Relaxed structures from a DFT study of an adlayer of CH3C on Si-terminated IrSi(011) (axes b < a < c)

They can include metastable forms and reference structures, such as a clean host or a free molecule. Learned potentials proposed many of the starting structures, and made any amorphous part.

A slab (C32H48Ir48Si48), relaxed in rev-vdW-DF2 with the first 48 atoms held:
176
Lattice="13.176 0 0 -5.5698 11.9409 0 0 0 25" pbc="T T F"
Si 6.923 2.416 6
Si -0.296 2.818 6
Si 2.237 5.401 6
Si 8.194 5.803 6
Si -2.449 8.386 6
Si 3.507 8.788 6
Si 6.04 11.371 6
Si -1.179 11.774 6
Ir 0.398 0.6 6.788
Ir 4.62 2.107 6.788
Ir 8.888 3.585 6.788
Ir -0.066 5.092 6.788
Ir 4.201 6.571 6.788
Ir 8.423 8.078 6.788
Ir -0.485 9.556 6.788
Ir 3.737 11.063 6.788
Ir 6.696 0.194 7.05
Ir 10.963 1.672 7.05
Ir 2.009 3.179 7.05
Ir 6.277 4.657 7.05
Ir -2.677 6.164 7.05
Ir 1.59 7.643 7.05
Ir 5.812 9.15 7.05
Ir -3.096 10.628 7.05
Si 2.703 0.961 7.837
Si 8.66 1.364 7.837
Si 11.193 3.947 7.837
Si 3.973 4.349 7.837
Si 6.506 6.932 7.837
Si -0.713 7.334 7.837
Si 1.82 9.917 7.837
Si 7.777 10.319 7.837
Si 12.434 0.724 8.916
Si 5.215 1.126 8.916
Si 7.747 3.709 8.916
Si 0.528 4.111 8.916
Si 3.061 6.694 8.916
Si 9.018 7.096 8.916
Si -1.625 9.68 8.916
Si 4.331 10.082 8.916
Ir 10.131 0.415 9.704
Ir 1.222 1.894 9.704
Ir 5.444 3.401 9.704
Ir 9.712 4.879 9.704
Ir 0.758 6.386 9.704
Ir 5.025 7.864 9.704
Ir -3.929 9.371 9.704
Ir 0.339 10.849 9.704
Ir 7.469 1.454 9.895
Ir -1.363 2.987 9.94
Ir 2.78 4.436 9.899
Ir -1.906 7.426 9.883
Ir 6.582 10.407 9.9
Ir 3.325 0.01 9.971
Ir 7.128 5.978 9.977
Ir 2.447 8.969 10.003
Si 9.51 2.637 10.551
Si 4.845 5.603 10.569
Si 0.155 8.591 10.551
Si -4.531 11.579 10.571
Si 3.519 2.268 10.777
Si -1.18 5.254 10.756
Si 7.304 8.246 10.777
Si 2.62 11.232 10.79
Si 0.087 2.002 11.813
Si 8.564 4.954 11.812
Si 3.881 7.938 11.813
Si -0.78 10.959 11.819
Si 4.966 11.215 11.848
Si 5.88 2.246 11.905
Si 1.168 5.199 11.883
Si -3.536 8.241 11.916
Ir 10.819 1.604 12.437
Ir 8.203 2.706 12.438
Ir 3.487 5.69 12.412
Ir -1.199 8.706 12.394
Ir 7.272 11.683 12.41
Ir 6.803 0.105 12.549
Ir -2.611 6.101 12.509
Ir 1.422 7.502 12.522
Ir -3.247 10.552 12.547
Ir 2.097 3.072 12.558
Ir 6.141 4.561 12.557
Ir 5.867 9.067 12.565
Ir 3.982 1.091 12.946
Ir -0.743 4.105 12.926
Ir 7.748 7.066 12.938
Ir 3.059 9.988 13.021
Si 8.932 0.925 13.93
C 5.065 2.635 13.917
C 0.308 5.603 13.942
C 8.816 8.627 13.925
C 11.774 2.46 13.95
Si 3.879 3.994 14.015
C 7.253 5.401 13.961
Si -0.817 7.011 13.99
C 2.406 8.353 14.003
Si 7.62 9.985 14.009
C -2.212 11.428 13.996
Si 1.095 0.316 14.113
Si 9.696 3.34 14.066
Si 4.924 6.279 14.112
Si 0.247 9.282 14.094
C 2.276 1.753 14.218
C 10.734 4.848 14.188
C 6.084 7.722 14.216
C 1.258 10.822 14.206
C 3.886 11.163 14.355
H 6.832 1.925 14.985
H 2.031 4.934 15.111
H -2.615 7.999 15.091
C 5.804 2.261 15.168
C 0.965 5.174 15.218
C -3.671 8.275 15.206
C 12.111 2.052 15.338
C 9.161 2.164 15.315
H 5.784 11.031 15.271
H 0.029 1.939 15.417
H 7.829 3.955 15.425
C 7.495 5.009 15.358
C 4.262 5.187 15.375
C 2.703 7.977 15.405
C -0.4 8.199 15.364
H -1.505 10.051 15.444
C -1.994 11.054 15.4
C -5.219 11.187 15.372
C 4.7 10.871 15.527
H 0.463 4.268 15.589
C -2.233 5.239 15.646
H 3.791 8.003 15.562
H 11.637 1.12 15.659
H 5.278 1.431 15.664
C 2.521 2.139 15.678
H 2.33 6.996 15.701
H 8.991 7.421 15.671
C 6.382 8.037 15.686
C 1.457 11.227 15.66
H 7.619 0.195 15.817
H 3.446 2.706 15.87
H 5.839 3.095 15.884
H 6.537 5.037 15.91
H 8.225 5.65 15.871
H -1.326 5.822 15.873
H 7.013 8.917 15.887
H -3.713 9.1 15.934
H 4.612 9.84 15.883
H -2.947 10.918 15.932
H -1.38 11.784 15.945
H 0.87 5.937 16.008
H 10.101 5.852 15.993
H -1.31 2.844 16.064
H 1.702 2.768 16.059
H 2.292 8.727 16.1
H 0.477 11.411 16.125
H 6.879 7.191 16.182
H 2.565 1.256 16.337
H 10.97 4.363 16.318
H 5.458 8.205 16.262
H 1.928 10.432 16.262
H 4.487 11.569 16.357
C 9.026 2.158 16.801
C 4.045 5.199 16.853
C -0.529 8.175 16.851
C 7.809 11.224 16.861
H 2.972 5.191 17.13
H 8.131 1.615 17.157
H 8.973 3.172 17.237
H -1.553 7.914 17.182
H 6.973 10.604 17.231
H 0.037 0.305 17.25
H 9.891 1.655 17.284
H 4.485 6.088 17.337
H 0.136 7.423 17.326
H -0.287 9.148 17.314
H 4.48 4.31 17.353
H -4.463 10.843 17.383

A slab (C32H48Ir48Si48), relaxed in rev-vdW-DF2 with the first 48 atoms held:
176
Lattice="13.176 0 0 -5.5698 11.9409 0 0 0 25" pbc="T T F"
Si 6.923 2.416 6
Si -0.296 2.818 6
Si 2.237 5.401 6
Si 8.194 5.803 6
Si -2.449 8.386 6
Si 3.507 8.788 6
Si 6.04 11.371 6
Si -1.179 11.774 6
Ir 0.398 0.6 6.788
Ir 4.62 2.107 6.788
Ir 8.888 3.585 6.788
Ir -0.066 5.092 6.788
Ir 4.201 6.571 6.788
Ir 8.423 8.078 6.788
Ir -0.485 9.556 6.788
Ir 3.737 11.063 6.788
Ir 6.696 0.194 7.05
Ir 10.963 1.672 7.05
Ir 2.009 3.179 7.05
Ir 6.277 4.657 7.05
Ir -2.677 6.164 7.05
Ir 1.59 7.643 7.05
Ir 5.812 9.15 7.05
Ir -3.096 10.628 7.05
Si 2.703 0.961 7.837
Si 8.66 1.364 7.837
Si 11.193 3.947 7.837
Si 3.973 4.349 7.837
Si 6.506 6.932 7.837
Si -0.713 7.334 7.837
Si 1.82 9.917 7.837
Si 7.777 10.319 7.837
Si 12.434 0.724 8.916
Si 5.215 1.126 8.916
Si 7.747 3.709 8.916
Si 0.528 4.111 8.916
Si 3.061 6.694 8.916
Si 9.018 7.096 8.916
Si -1.625 9.68 8.916
Si 4.331 10.082 8.916
Ir 10.131 0.415 9.704
Ir 1.222 1.894 9.704
Ir 5.444 3.401 9.704
Ir 9.712 4.879 9.704
Ir 0.758 6.386 9.704
Ir 5.025 7.864 9.704
Ir -3.929 9.371 9.704
Ir 0.339 10.849 9.704
Ir -1.349 2.999 9.935
Ir 2.772 4.417 9.936
Ir 7.13 5.963 9.922
Ir -1.894 7.422 9.899
Ir 2.463 8.97 9.946
Ir 6.611 10.435 9.932
Ir -2.253 11.907 9.936
Ir 7.464 1.453 9.954
Si 9.51 2.648 10.598
Si 4.821 5.619 10.577
Si 0.155 8.611 10.571
Si -4.524 11.59 10.649
Si 7.346 8.223 10.734
Si 3.412 2.262 10.79
Si -1.19 5.227 10.764
Si 2.573 11.239 10.838
Si 8.625 4.939 11.833
Si 1.281 5.237 11.834
Si 3.915 7.892 11.822
Si -0.766 10.866 11.832
Si 5.091 11.277 11.82
Si 5.814 2.248 11.872
Si -3.416 8.194 11.858
Si 0.378 2.118 11.973
Ir 10.906 1.676 12.432
Ir 6.164 4.582 12.408
Ir 1.532 7.548 12.351
Ir -3.213 10.487 12.429
Ir 8.157 2.672 12.499
Ir 3.536 5.618 12.51
Ir -1.094 8.63 12.482
Ir 5.944 9.077 12.497
Ir -2.516 6.039 12.562
Ir 7.379 11.815 12.555
Ir 3.843 0.99 12.72
Ir 6.732 0.135 12.762
Ir 3.233 10.005 12.819
Ir 7.839 7.116 12.884
Ir -0.526 4.217 13.294
Ir 2.079 3.018 13.749
Si -0.31 6.708 13.698
Si 8.877 0.84 13.838
C 8.957 8.751 13.76
C 7.147 5.461 13.883
Si 9.838 3.25 14.045
Si 4.465 3.963 13.992
C 2.237 8.555 14.025
Si 7.607 9.963 13.978
C 11.756 2.452 14.091
Si 5.066 6.391 14.064
Si 0.468 9.211 14.12
C -2.823 11.544 14.116
C 6.215 7.811 14.193
C 3.994 2.251 14.324
C 10.76 4.844 14.262
C 3.842 11.097 14.324
C 0.906 11.015 14.415
Si 1.08 0.316 14.534
C 0.923 4.202 14.661
H -2.515 7.936 14.853
C -3.542 8.281 15.025
H -0.925 11.282 15.013
C 8.861 2.169 15.127
H -1.913 9.853 15.098
H 8.573 4.721 15.224
C 7.508 4.986 15.237
C -0.218 7.839 15.185
C -1.966 10.943 15.175
H 5.732 1.629 15.315
C 4.619 5.2 15.344
C 2.825 7.995 15.287
H 3.93 7.99 15.254
H 5.68 10.951 15.327
C 11.643 2.103 15.398
H 9.082 7.419 15.424
C 1.367 1.89 15.467
H 2.504 6.964 15.481
C 7.751 10.976 15.481
C 4.691 1.851 15.611
H 0.39 2.328 15.624
H 6.934 4.109 15.552
C 4.57 10.853 15.555
H 11.272 1.125 15.7
C -2.325 5.307 15.702
C 6.478 8.072 15.678
H -3.547 9.057 15.808
C 1.322 11.295 15.839
H 0.949 5.901 15.889
H -1.519 6.021 15.874
H 7.471 8.459 15.93
H 7.383 0.319 15.984
C 0.97 4.803 16.007
H 7.429 5.773 16.004
H 9.928 5.803 16.036
H 4.419 9.854 15.981
H 4.311 0.973 16.135
H 5.756 8.787 16.084
H -1.246 2.766 16.221
H 2.558 8.599 16.176
H 2.002 10.507 16.207
H -2.26 11.195 16.21
H 4.732 2.678 16.338
H 6.334 7.156 16.273
H 4.356 11.609 16.33
H 10.997 4.455 16.392
C 8.417 2.319 16.549
H 0.446 11.264 16.513
H 0.075 4.547 16.599
H 1.873 4.526 16.561
C -0.549 7.945 16.642
H 7.326 2.238 16.696
C 4.467 5.257 16.823
H -1.62 8.163 16.824
C 2.006 1.837 16.853
H 2.596 0.933 17.049
H 8.731 3.275 16.998
C 7.583 10.903 16.966
H 2.659 2.693 17.071
H 0.015 8.766 17.118
H 8.86 1.513 17.167
H 3.878 4.429 17.248
H 4.012 6.201 17.175
H -0.328 7.025 17.215
H 5.464 5.2 17.314
H 6.815 10.188 17.303
H 7.332 11.885 17.408
H -4.643 10.591 17.451
H 1.2 1.856 17.608

A slab (C32H48Ir48Si48), relaxed in rev-vdW-DF2 with the first 48 atoms held:
176
Lattice="13.176 0 0 -5.5698 11.9409 0 0 0 25" pbc="T T F"
Si 6.923 2.416 6
Si -0.296 2.818 6
Si 2.237 5.401 6
Si 8.194 5.803 6
Si -2.449 8.386 6
Si 3.507 8.788 6
Si 6.04 11.371 6
Si -1.179 11.774 6
Ir 0.398 0.6 6.788
Ir 4.62 2.107 6.788
Ir 8.888 3.585 6.788
Ir -0.066 5.092 6.788
Ir 4.201 6.571 6.788
Ir 8.423 8.078 6.788
Ir -0.485 9.556 6.788
Ir 3.737 11.063 6.788
Ir 6.696 0.194 7.05
Ir 10.963 1.672 7.05
Ir 2.009 3.179 7.05
Ir 6.277 4.657 7.05
Ir -2.677 6.164 7.05
Ir 1.59 7.643 7.05
Ir 5.812 9.15 7.05
Ir -3.096 10.628 7.05
Si 2.703 0.961 7.837
Si 8.66 1.364 7.837
Si 11.193 3.947 7.837
Si 3.973 4.349 7.837
Si 6.506 6.932 7.837
Si -0.713 7.334 7.837
Si 1.82 9.917 7.837
Si 7.777 10.319 7.837
Si 12.434 0.724 8.916
Si 5.215 1.126 8.916
Si 7.747 3.709 8.916
Si 0.528 4.111 8.916
Si 3.061 6.694 8.916
Si 9.018 7.096 8.916
Si -1.625 9.68 8.916
Si 4.331 10.082 8.916
Ir 10.131 0.415 9.704
Ir 1.222 1.894 9.704
Ir 5.444 3.401 9.704
Ir 9.712 4.879 9.704
Ir 0.758 6.386 9.704
Ir 5.025 7.864 9.704
Ir -3.929 9.371 9.704
Ir 0.339 10.849 9.704
Ir 7.466 1.449 9.907
Ir 2.785 4.441 9.898
Ir -1.907 7.419 9.907
Ir 6.588 10.412 9.898
Ir 3.332 0.015 9.971
Ir -1.359 2.995 9.978
Ir 7.136 5.986 9.971
Ir 2.444 8.966 9.978
Si 9.532 2.62 10.578
Si 4.827 5.622 10.556
Si 0.159 8.591 10.578
Si -4.545 11.592 10.556
Si 3.503 2.272 10.788
Si -1.175 5.256 10.786
Si 7.306 8.243 10.787
Si 2.628 11.227 10.786
Si 0.109 1.979 11.815
Si 5.862 2.239 11.837
Si 8.579 4.965 11.817
Si 3.912 7.95 11.815
Si -3.511 8.21 11.836
Si -0.794 10.935 11.817
Si 1.191 5.242 11.909
Si 4.994 11.213 11.909
Ir 8.169 2.709 12.425
Ir 6.131 4.557 12.439
Ir 3.525 5.704 12.445
Ir -1.204 8.679 12.424
Ir -3.242 10.528 12.44
Ir 7.328 11.674 12.445
Ir 2.117 3.113 12.546
Ir 5.92 9.084 12.545
Ir 6.772 0.1 12.582
Ir 10.827 1.576 12.553
Ir -2.601 6.07 12.582
Ir 1.455 7.546 12.552
Ir -0.711 4.072 12.946
Ir 3.092 10.043 12.945
Ir 3.955 1.052 13.018
Ir 7.758 7.023 13.016
Si 4.257 3.909 13.925
C 0.36 5.627 13.926
Si 8.061 9.879 13.925
C 4.165 11.599 13.924
Si 8.539 1.014 14.028
C 11.907 2.423 13.972
C 7.026 5.39 14.01
Si -0.833 6.984 14.028
C 2.534 8.394 13.972
C -2.343 11.358 14.01
Si 1.225 0.361 14.069
Si 9.603 3.291 14.121
Si 5.029 6.332 14.069
Si 0.23 9.261 14.12
C 2.142 1.944 14.223
C 10.787 4.722 14.228
C 5.943 7.917 14.223
C 1.415 10.692 14.227
C 4.766 2.201 14.37
C 8.567 8.171 14.369
H 2.15 4.976 14.988
H 5.955 10.95 14.987
C 1.105 5.252 15.173
C 4.909 11.222 15.172
H 6.663 2.014 15.275
C 4.472 5.156 15.31
H -2.711 7.986 15.271
C -4.9 11.126 15.31
H 12.547 1.003 15.427
C 12.128 2.028 15.373
C 8.903 2.208 15.39
C 7.368 4.966 15.392
H 3.171 6.973 15.427
C 2.755 7.999 15.373
C -0.47 8.179 15.389
C -2.004 10.936 15.394
C 5.581 1.869 15.533
H 8.459 4.823 15.462
C 9.384 7.838 15.532
H -0.913 10.793 15.465
H 0.619 4.383 15.639
H 4.423 10.351 15.635
C 2.371 2.313 15.682
H 6.88 4.04 15.707
C -2.093 5.046 15.697
C 6.174 8.285 15.682
H -2.491 10.01 15.71
C 1.711 11.015 15.696
H 10.458 0.092 15.916
H 5.472 0.83 15.857
H 11.165 1.971 15.907
H -0.379 2.713 15.911
H 2.956 3.224 15.858
H -1.498 5.952 15.893
H 1.088 6.064 15.915
H 9.278 6.799 15.855
H 1.792 7.945 15.908
H 3.425 8.683 15.91
H 6.759 9.195 15.859
H 2.314 11.917 15.89
H 7.136 5.75 16.133
H -2.237 11.721 16.133
H 2.859 1.499 16.243
H 1.402 2.471 16.178
H -1.557 4.223 16.19
H 6.662 7.47 16.242
H 5.205 8.442 16.178
H 2.241 10.189 16.191
H 10.155 5.179 16.276
H 0.784 11.158 16.274
H 5.379 2.548 16.381
H 9.182 8.516 16.38
C 4.314 5.157 16.793
C -5.06 11.127 16.793
C 8.767 2.242 16.881
C -0.605 8.21 16.881
H 3.259 5.024 17.105
H 7.058 11.011 17.103
H 7.82 2.707 17.224
H -1.58 8.612 17.224
H 0.865 0.125 17.255
H 8.794 1.237 17.343
H 4.874 4.337 17.286
H 4.654 6.101 17.253
H -0.512 7.21 17.345
H 0.161 8.855 17.349
H -4.514 10.297 17.286
H 9.572 2.835 17.354
